Relaxed structures: P4/nmm BaHCl(001) on P63/mmc BN(0001)

4 cells of BaHCl(001) on 14 of BN(0001), with [100] along [1-100]; the film is strained by +0.2% and −0.8% in the plane and +0.4% along its normal. The learned potential PET-MAD placed the film on the substrate, for up to three pairs of terminations. DFT then relaxed up to 6 Å on each side of the interface, with the rest of the substrate held and the rest of the film rigid, and the same atoms of each slab alone.

The interface (84 B, 24 Ba, 24 Cl, 24 H and 84 N atoms), relaxed in r2SCAN+rVV10:
240
Lattice="0 4.3341 0 -17.516 0 0 0 0 53.76" pbc="T T F"
N -16.248 0.723 7.365
N -13.746 0.723 7.365
N -11.244 0.723 7.365
N -8.742 0.723 7.365
N -6.239 0.723 7.365
N -3.737 0.723 7.365
N -1.235 0.723 7.365
B -17.499 1.445 7.366
B -14.997 1.445 7.366
B -12.495 1.445 7.366
B -9.992 1.445 7.366
B -7.49 1.445 7.366
B -4.988 1.445 7.366
B -2.486 1.445 7.366
N -17.5 2.89 7.365
N -14.997 2.89 7.365
N -12.495 2.89 7.365
N -9.993 2.89 7.365
N -7.49 2.89 7.365
N -4.988 2.89 7.365
N -2.486 2.89 7.365
B -16.248 3.612 7.366
B -13.746 3.612 7.366
B -11.244 3.612 7.366
B -8.741 3.612 7.366
B -6.239 3.612 7.366
B -3.737 3.612 7.366
B -1.234 3.612 7.366
B -16.274 0.713 10.689
B -13.772 0.713 10.689
B -11.27 0.713 10.689
B -8.768 0.713 10.689
B -6.265 0.713 10.689
B -3.763 0.713 10.689
B -1.261 0.713 10.689
N -15.023 1.436 10.688
N -12.521 1.436 10.688
N -10.019 1.436 10.688
N -7.517 1.436 10.688
N -5.014 1.436 10.688
N -2.512 1.436 10.688
N -0.01 1.436 10.688
B -15.023 2.88 10.689
B -12.521 2.88 10.689
B -10.019 2.88 10.689
B -7.516 2.88 10.689
B -5.014 2.88 10.689
B -2.512 2.88 10.689
B -0.01 2.88 10.689
N -16.275 3.603 10.688
N -13.772 3.603 10.688
N -11.27 3.603 10.688
N -8.768 3.603 10.688
N -6.266 3.603 10.688
N -3.763 3.603 10.688
N -1.261 3.603 10.688
N -16.265 0.722 14.057
N -13.763 0.722 14.057
N -11.26 0.722 14.057
N -8.758 0.722 14.057
N -6.256 0.722 14.057
N -3.753 0.722 14.057
N -1.251 0.722 14.057
B -15.014 1.445 14.057
B -12.511 1.445 14.057
B -10.009 1.445 14.057
B -7.507 1.445 14.057
B -5.005 1.445 14.057
B -2.502 1.445 14.057
B 0 1.445 14.057
N -15.014 2.889 14.057
N -12.511 2.889 14.057
N -10.009 2.889 14.057
N -7.507 2.889 14.057
N -5.005 2.889 14.057
N -2.502 2.889 14.057
N 0 2.889 14.057
B -16.265 3.612 14.057
B -13.763 3.612 14.057
B -11.26 3.612 14.057
B -8.758 3.612 14.057
B -6.256 3.612 14.057
B -3.753 3.612 14.057
B -1.251 3.612 14.057
B -16.265 0.722 17.293
B -13.763 0.722 17.293
B -11.26 0.722 17.293
B -8.758 0.722 17.293
B -6.256 0.722 17.293
B -3.753 0.722 17.293
B -1.251 0.722 17.293
N -15.014 1.445 17.293
N -12.511 1.445 17.293
N -10.009 1.445 17.293
N -7.507 1.445 17.293
N -5.005 1.445 17.293
N -2.502 1.445 17.293
N 0 1.445 17.293
B -15.014 2.889 17.293
B -12.511 2.889 17.293
B -10.009 2.889 17.293
B -7.507 2.889 17.293
B -5.005 2.889 17.293
B -2.502 2.889 17.293
B 0 2.889 17.293
N -16.265 3.612 17.293
N -13.763 3.612 17.293
N -11.26 3.612 17.293
N -8.758 3.612 17.293
N -6.256 3.612 17.293
N -3.753 3.612 17.293
N -1.251 3.612 17.293
N -16.273 0.727 20.544
N -13.774 0.735 20.544
N -11.273 0.73 20.542
N -8.77 0.731 20.544
N -6.265 0.727 20.544
N -3.764 0.727 20.543
N -1.262 0.723 20.545
B -2.512 1.449 20.543
B -0.01 1.444 20.544
B -15.026 1.456 20.545
B -12.522 1.456 20.546
B -10.021 1.453 20.544
B -7.516 1.45 20.544
B -5.015 1.451 20.542
N -15.019 2.9 20.544
N -12.52 2.901 20.542
N -10.015 2.897 20.543
N -7.516 2.895 20.543
N -5.012 2.896 20.544
N -2.508 2.894 20.543
N -0.004 2.888 20.545
B -16.273 3.617 20.547
B -13.77 3.624 20.545
B -11.267 3.619 20.544
B -8.765 3.62 20.544
B -6.265 3.616 20.544
B -3.76 3.616 20.545
B -1.254 3.612 20.544
B -16.282 0.72 23.837
B -13.78 0.729 23.835
B -11.28 0.722 23.831
B -8.768 0.724 23.836
B -6.273 0.728 23.833
B -3.768 0.724 23.831
B -1.268 0.725 23.835
N -15.033 1.448 23.846
N -12.528 1.445 23.823
N -7.522 1.447 23.809
N -2.518 1.446 23.819
N -0.016 1.446 23.845
B -15.027 2.893 23.845
B -12.524 2.89 23.843
B -10.025 2.886 23.836
B -7.523 2.89 23.848
B -5.021 2.896 23.841
B -2.519 2.89 23.844
B -0.015 2.891 23.846
N -16.279 3.611 23.82
N -11.272 3.612 23.823
N -8.776 3.613 23.848
N -6.273 3.618 23.848
N -3.769 3.615 23.822
N -10.024 1.439 23.861
N -5.02 1.449 23.861
N -13.775 3.618 23.869
N -1.267 3.614 23.867
Cl -16.276 2.534 27.074
Cl -11.902 2.539 27.065
Cl -7.518 2.542 27.066
Cl -3.132 2.537 27.066
Ba -14.088 0.369 28.022
Ba -9.709 0.372 28.009
Ba -5.326 0.371 28.006
Ba -0.947 0.368 28.024
H -16.275 0.369 29.513
H -11.894 0.371 29.506
H -7.517 0.373 29.501
H -3.142 0.371 29.506
H -14.085 2.538 29.515
H -9.707 2.539 29.505
H -5.328 2.539 29.503
H -0.95 2.537 29.516
Ba -16.276 2.537 31
Ba -11.895 2.538 30.997
Ba -7.517 2.539 30.992
Ba -3.141 2.538 30.997
Cl -14.086 0.371 31.992
Cl -9.707 0.371 31.992
Cl -5.328 0.371 31.992
Cl -0.949 0.371 31.992
Cl -16.276 2.538 34.203
Cl -11.897 2.538 34.203
Cl -7.518 2.538 34.203
Cl -3.139 2.538 34.203
Ba -14.086 0.371 35.203
Ba -9.707 0.371 35.203
Ba -5.328 0.371 35.203
Ba -0.949 0.371 35.203
H -16.276 0.371 36.705
H -11.897 0.371 36.705
H -7.518 0.371 36.705
H -3.139 0.371 36.705
H -14.086 2.538 36.705
H -9.707 2.538 36.705
H -5.328 2.538 36.705
H -0.949 2.538 36.705
Ba -16.276 2.538 38.208
Ba -11.897 2.538 38.208
Ba -7.518 2.538 38.208
Ba -3.139 2.538 38.208
Cl -14.086 0.371 39.207
Cl -9.707 0.371 39.207
Cl -5.328 0.371 39.207
Cl -0.949 0.371 39.207
Cl -16.276 2.538 41.418
Cl -11.897 2.538 41.418
Cl -7.518 2.538 41.418
Cl -3.139 2.538 41.418
Ba -14.091 0.373 42.414
Ba -9.712 0.373 42.414
Ba -5.333 0.373 42.414
Ba -0.954 0.373 42.414
H -16.279 0.369 43.907
H -11.9 0.369 43.907
H -7.521 0.369 43.907
H -3.142 0.369 43.907
H -14.092 2.538 43.91
H -9.713 2.538 43.91
H -5.334 2.538 43.91
H -0.955 2.538 43.91
Ba -16.278 2.541 45.409
Ba -11.899 2.541 45.409
Ba -7.52 2.541 45.409
Ba -3.141 2.541 45.409
Cl -14.089 0.376 46.454
Cl -9.71 0.376 46.454
Cl -5.331 0.376 46.454
Cl -0.952 0.376 46.454

The strained slab of P4/nmm BaHCl(001) alone (24 Ba, 24 Cl and 24 H atoms), relaxed in r2SCAN+rVV10:
72
Lattice="0 4.3341 0 -17.516 0 0 0 0 33.6" pbc="T T F"
Cl -16.284 2.569 7.055
Cl -11.905 2.569 7.058
Cl -7.527 2.568 7.063
Cl -3.148 2.569 7.056
Ba -14.091 0.403 8.097
Ba -9.713 0.403 8.103
Ba -5.335 0.401 8.101
Ba -0.957 0.404 8.095
H -16.286 0.399 9.595
H -11.908 0.399 9.597
H -7.527 0.399 9.598
H -3.148 0.399 9.596
H -14.095 2.564 9.598
H -9.717 2.565 9.602
H -5.335 2.564 9.601
H -0.958 2.565 9.598
Ba -16.284 2.569 11.089
Ba -11.906 2.569 11.093
Ba -7.525 2.569 11.091
Ba -3.145 2.569 11.093
Cl -14.096 0.399 12.084
Cl -9.717 0.399 12.084
Cl -5.338 0.399 12.084
Cl -0.959 0.399 12.084
Cl -16.286 2.566 14.294
Cl -11.907 2.566 14.294
Cl -7.528 2.566 14.294
Cl -3.149 2.566 14.294
Ba -14.096 0.399 15.294
Ba -9.717 0.399 15.294
Ba -5.338 0.399 15.294
Ba -0.959 0.399 15.294
H -16.286 0.399 16.797
H -11.907 0.399 16.797
H -7.528 0.399 16.797
H -3.149 0.399 16.797
H -14.096 2.566 16.797
H -9.717 2.566 16.797
H -5.338 2.566 16.797
H -0.959 2.566 16.797
Ba -16.286 2.566 18.299
Ba -11.907 2.566 18.299
Ba -7.528 2.566 18.299
Ba -3.149 2.566 18.299
Cl -14.096 0.399 19.299
Cl -9.717 0.399 19.299
Cl -5.338 0.399 19.299
Cl -0.959 0.399 19.299
Cl -16.286 2.566 21.509
Cl -11.907 2.566 21.509
Cl -7.528 2.566 21.509
Cl -3.149 2.566 21.509
Ba -14.101 0.4 22.505
Ba -9.722 0.4 22.505
Ba -5.343 0.4 22.505
Ba -0.964 0.4 22.505
H -16.289 0.397 23.998
H -11.91 0.397 23.998
H -7.531 0.397 23.998
H -3.152 0.397 23.998
H -14.101 2.566 24.001
H -9.722 2.566 24.001
H -5.343 2.566 24.001
H -0.964 2.566 24.001
Ba -16.288 2.568 25.5
Ba -11.909 2.568 25.5
Ba -7.529 2.568 25.5
Ba -3.15 2.568 25.5
Cl -14.099 0.403 26.545
Cl -9.72 0.403 26.545
Cl -5.341 0.403 26.545
Cl -0.962 0.403 26.545
